Relaxed surfaces of SiS2 (I-42d)

Miller indices refer to the conventional cell with roughly a = 10.6 Å, c = 18.0 Å. A slab's termination, or an adsorbate's site, needn't be the most stable one. Unless it was free, the lattice is the bulk crystal's, which may come from another functional.

A (101) slab (64 S and 32 Si atoms), relaxed in r2SCAN with the first 58 atoms held:
96
Lattice="11.9424 0 0 -2.2182 19.2344 0 0 0 32.3155" pbc="T T F"
Si 0.025 4.494 11.263
Si 4.887 14.112 11.263
S 11.125 6.451 11.406
S 4.045 16.068 11.406
S 5.075 5.907 11.509
S 9.937 15.524 11.509
S 9.007 1.484 11.612
S 1.926 11.101 11.612
Si 6.932 1.003 11.755
Si -0.149 10.62 11.755
Si 3.05 5.56 12.081
Si 7.912 15.177 12.081
S 2.424 7.596 12.286
S 7.287 17.213 12.286
S 5.754 2.633 12.487
S -1.326 12.25 12.487
Si 0.401 7.366 12.902
Si 5.263 16.983 12.902
S -0.217 3.363 13.049
S 4.645 12.98 13.049
S -0.426 9.272 13.384
S 4.436 18.889 13.384
S 3.036 4.503 13.936
S 7.898 14.12 13.936
Si 0.96 4.488 14.438
Si 5.823 14.105 14.438
S 0.193 6.436 14.818
S 5.055 16.053 14.818
S 0.683 3.257 16.158
S 5.545 12.875 16.158
S 3.534 4.747 17.497
S 8.396 14.364 17.497
Si 1.51 4.21 17.877
Si 6.372 13.827 17.877
S 0.292 5.89 18.38
S 5.154 15.507 18.38
S 6.184 5.93 18.932
S -0.896 15.547 18.932
S 1.302 2.595 19.266
S 6.164 12.212 19.266
Si 4.159 5.465 19.413
Si 9.021 15.083 19.413
S 9.116 6.971 19.829
S 2.036 16.588 19.829
S 3.145 7.232 20.029
S 8.007 16.849 20.029
Si 1.134 6.529 20.234
Si 5.996 16.146 20.234
Si 7.106 6.952 20.561
Si 0.025 16.57 20.561
S 6.263 8.909 20.704
S -0.817 18.526 20.704
S 0.213 8.365 20.807
S 5.075 17.982 20.807
S 4.145 3.942 20.909
S 9.007 13.559 20.909
Si 2.07 3.461 21.053
Si 6.932 13.078 21.053
S 5.586 0.988 6.739
S 8.385 2.279 8.199
S 1.327 11.877 8.18
Si 6.321 1.703 8.491
Si -0.607 11.473 8.834
S 5.154 3.437 9.071
S 10.011 13.062 9.061
S 11.044 3.481 9.643
S 3.982 13.077 9.622
S -0.931 9.736 9.942
S 6.159 0.142 9.986
Si 9.002 2.991 10.09
Si 1.97 12.625 10.123
S 2.033 4.523 10.534
S 6.904 14.118 10.53
S 0.927 14.392 10.68
S 8.006 4.759 10.751
Si 5.987 4.052 10.908
Si -1.077 13.705 10.959
Si 10.14 8.031 21.359
Si 3.042 17.621 21.404
S 4.629 0.433 21.56
S 9.508 10.05 21.638
S 0.898 5.107 21.787
S 5.746 14.693 21.781
Si 2.618 0.179 22.222
Si 7.464 9.851 22.195
S -0.21 15.443 22.333
S 6.861 5.792 22.371
S 1.797 2.122 22.672
S 6.64 11.73 22.697
S 3.04 16.594 23.246
S 10.131 6.951 23.251
Si 8.067 7.086 23.477
Si 0.953 16.498 23.826
S 7.245 8.878 24.136
S 0.191 18.506 24.117
S 0.817 15.487 25.58

A (100) slab (32 S and 16 Si atoms), relaxed in r2SCAN:
48
Lattice="10.7764 0 0 0 18.3909 0 0 0 24.4964" pbc="T T F"
S 8.791 16.212 6.784
S 4.943 9.192 7.047
S 0.402 13.801 7.071
S 2.685 11.501 7.373
Si 9.723 15.058 8.109
Si 6.133 8.252 8.443
Si 3.982 10.408 8.623
Si 1.311 12.657 8.576
S 7.872 9.171 9.08
S 8.282 13.779 9.152
S 5.363 6.658 9.505
S 5.411 11.69 9.549
S 0.006 11.273 9.566
S 0.008 16.276 9.583
S 2.899 9.181 9.983
S 2.472 13.74 10.003
Si 6.753 10.37 10.546
Si 9.41 12.633 10.49
Si 0.928 14.928 10.896
Si 4.396 8.01 10.96
S 8.137 11.41 11.746
S 5.857 9.117 12.031
S 10.363 13.74 12.061
S 3.199 6.808 12.203
S 2.189 16.004 12.294
S 5.801 4.545 12.436
S 10.307 18.313 12.466
S 8.028 2.215 12.751
Si 0.992 17.205 13.537
Si 4.46 5.733 13.601
Si 9.411 1.174 13.95
Si 6.755 3.438 14.006
S 2.916 4.544 14.493
S 2.489 18.376 14.513
S 5.382 2.077 14.93
S 10.753 2.494 14.947
S 5.38 7.081 14.913
S 0.025 15.854 14.991
S 7.882 4.583 15.345
S 8.292 18.366 15.417
Si 1.406 1.212 15.873
Si 4.078 3.461 15.92
Si 10.032 17.448 16.054
Si 6.441 5.862 16.388
S 2.704 2.305 17.124
S 4.986 4.606 17.425
S 0.446 18.388 17.45
S 7.374 7.016 17.713

A (101) slab (32 S and 16 Si atoms), relaxed in r2SCAN with the first 22 atoms held:
48
Lattice="10.7764 0 0 -5.3882 10.6578 0 0 0 30.9761" pbc="T T F"
S 5.83 9.396 11.148
Si 4.022 2.482 11.563
S 7.873 3.737 11.71
S 2.694 0.885 12.044
S 5.388 6.126 12.597
Si 6.338 4.281 13.099
S 4.946 2.717 13.479
S 7.561 4.588 14.818
S 4.946 6.46 16.158
Si 6.338 4.896 16.538
S 5.388 3.051 17.04
S 2.694 8.292 17.592
S 7.873 5.439 17.927
Si 4.022 6.694 18.074
S 0.442 10.439 18.489
S 2.903 4.992 18.69
Si 4.438 3.515 18.895
Si 1.366 8.653 19.221
S 0 7.018 19.365
S 3.215 1.864 19.467
S 5.388 7.368 19.57
Si 6.754 5.734 19.713
S -0.442 1.247 6.838
Si -4.518 10.342 7.369
S 5.354 8.474 7.739
S 8.069 3.091 8.289
S 2.492 0.206 8.615
Si 9.403 1.497 8.766
S 5.813 5.231 9.194
S 2.903 10.444 9.368
Si 4.419 8.954 9.621
Si 6.748 3.451 9.933
S 5.382 1.813 10.055
S 0.017 2.167 10.235
S 3.193 7.309 10.19
Si 1.368 0.525 10.421
Si 4.429 5.659 10.76
S 2.895 4.179 10.941
Si 4.445 0.211 20.055
S -2.479 9.387 20.23
S 5.839 3.94 20.433
Si -1.355 7.695 20.876
S 2.485 8.957 20.994
S -2.689 6.085 21.331
S 5.372 0.681 21.902
Si 0.984 9.506 22.446
S -0.438 7.928 22.776
S 1.966 9.85 24.216

A (301) slab (48 S and 24 Si atoms), relaxed in r2SCAN with the first 37 atoms held:
72
Lattice="10.7764 0 0 -5.3882 28.1077 0 0 0 27.1772" pbc="T T F"
S -2.694 20.723 11.133
Si 0.95 17.169 11.262
S 5.83 23.045 11.27
S 3.215 25.335 11.503
Si 6.338 5.393 11.745
S -4.946 27.625 11.737
S 2.694 1.84 11.873
Si -1.366 19.374 12.116
S 0 15.594 12.346
S 2.485 18.141 12.393
S 4.946 4.043 12.621
Si -4.022 21.602 12.551
Si 4.438 23.967 12.589
S 5.388 20.107 13.227
S 7.561 6.252 13.266
S -2.485 17.972 13.261
S 0 20.505 13.305
S 2.903 22.64 13.272
S 4.946 8.462 13.911
Si -0.95 16.646 13.943
Si 1.366 19.01 13.981
S -2.903 22.471 14.14
S 5.388 25.018 14.186
Si 4.022 21.238 14.416
S 2.694 10.665 14.659
Si 6.338 7.111 14.787
S 0.442 12.988 14.795
S -2.173 15.277 15.029
S 0.442 17.567 15.263
Si -4.438 23.443 15.271
S 2.694 19.89 15.399
Si 4.022 9.317 15.642
S 5.388 5.536 15.871
S 7.873 8.084 15.918
Si 1.366 11.544 16.077
Si -0.95 13.909 16.115
S 4.946 22.093 16.147
S 10.367 0.468 6.811
S 8.082 2.664 7.575
S 5.79 4.993 7.683
Si -4.504 27.272 7.848
Si 9.429 1.316 8.557
S 5.379 25.629 8.807
S 2.504 0.071 8.858
Si 6.746 3.541 8.989
Si 4.547 5.747 9.184
S 5.361 2.066 9.656
S 0.029 2.446 9.728
S 2.886 4.593 9.733
S 2.925 28.016 9.681
S -0.417 18.506 10.346
Si 4.434 26.686 10.434
Si 1.368 0.946 10.457
S 7.851 4.455 10.547
S 5.383 6.993 10.63
Si 4.029 3.179 10.905
S -0.011 10.051 16.728
S 2.897 7.917 16.759
S 5.404 10.455 16.796
S 8.288 12.571 16.756
S -3.467 24.362 16.827
Si 4.386 6.547 17.504
Si 6.738 8.947 17.519
S 2.479 12.429 17.645
S -0.03 14.974 17.694
Si -1.364 11.187 17.938
S 3.417 5.105 18.587
S 5.812 7.516 18.782
Si 0.975 13.429 18.826
S 8.081 9.834 18.912
S -0.452 12.051 19.649
S 1.942 14.35 20.383

A (112) slab (32 S and 16 Si atoms), relaxed in r2SCAN with the first 18 atoms held:
48
Lattice="11.9424 0 0 0 15.2401 0 0 0 25.4546" pbc="T T F"
Si 4.713 7.326 10.614
Si 10.685 11.724 10.614
S 4.436 7.252 12.727
S 10.407 11.799 12.727
S 10.016 0 12.881
S 4.045 3.81 12.881
S 7.287 5.254 12.88
S 1.315 13.796 12.88
S 3.966 0.368 13.295
S 9.937 3.442 13.295
S 6.898 1.74 13.37
S 0.927 2.07 13.37
Si 5.263 5.448 13.509
Si 11.234 13.603 13.509
Si 1.941 0.294 13.96
Si 10.859 1.638 13.962
Si 4.887 2.172 13.962
Si 7.912 3.516 13.96
S 9.321 14.811 6.651
S 6.187 6.154 6.987
S 2.94 7.606 6.95
S 8.908 11.428 7.03
S 0.193 12.902 7.043
S 8.86 7.974 7.445
S 2.832 11.063 7.383
S 11.772 9.367 7.525
S 5.793 9.679 7.471
Si 10.046 13.21 7.594
Si 4.3 6.317 7.807
Si 6.858 7.945 8.09
Si 3.777 9.315 8.08
Si 9.759 9.839 8.097
Si 0.793 11.188 8.092
S 3.933 5.506 9.676
S 9.911 13.475 9.754
S 6.782 7.582 10.188
S 3.487 9.016 10.16
S 9.548 9.945 10.22
S 0.827 11.396 10.224
S 5.061 5.872 15.565
S 11.018 13.165 15.641
S 4.648 2.362 16.041
S 7.909 3.806 16.046
S 10.608 1.446 16.12
Si 11.825 15.011 16.131
S 1.94 15.226 16.122
Si 5.821 4.117 16.61
S 5.686 4.395 18.584
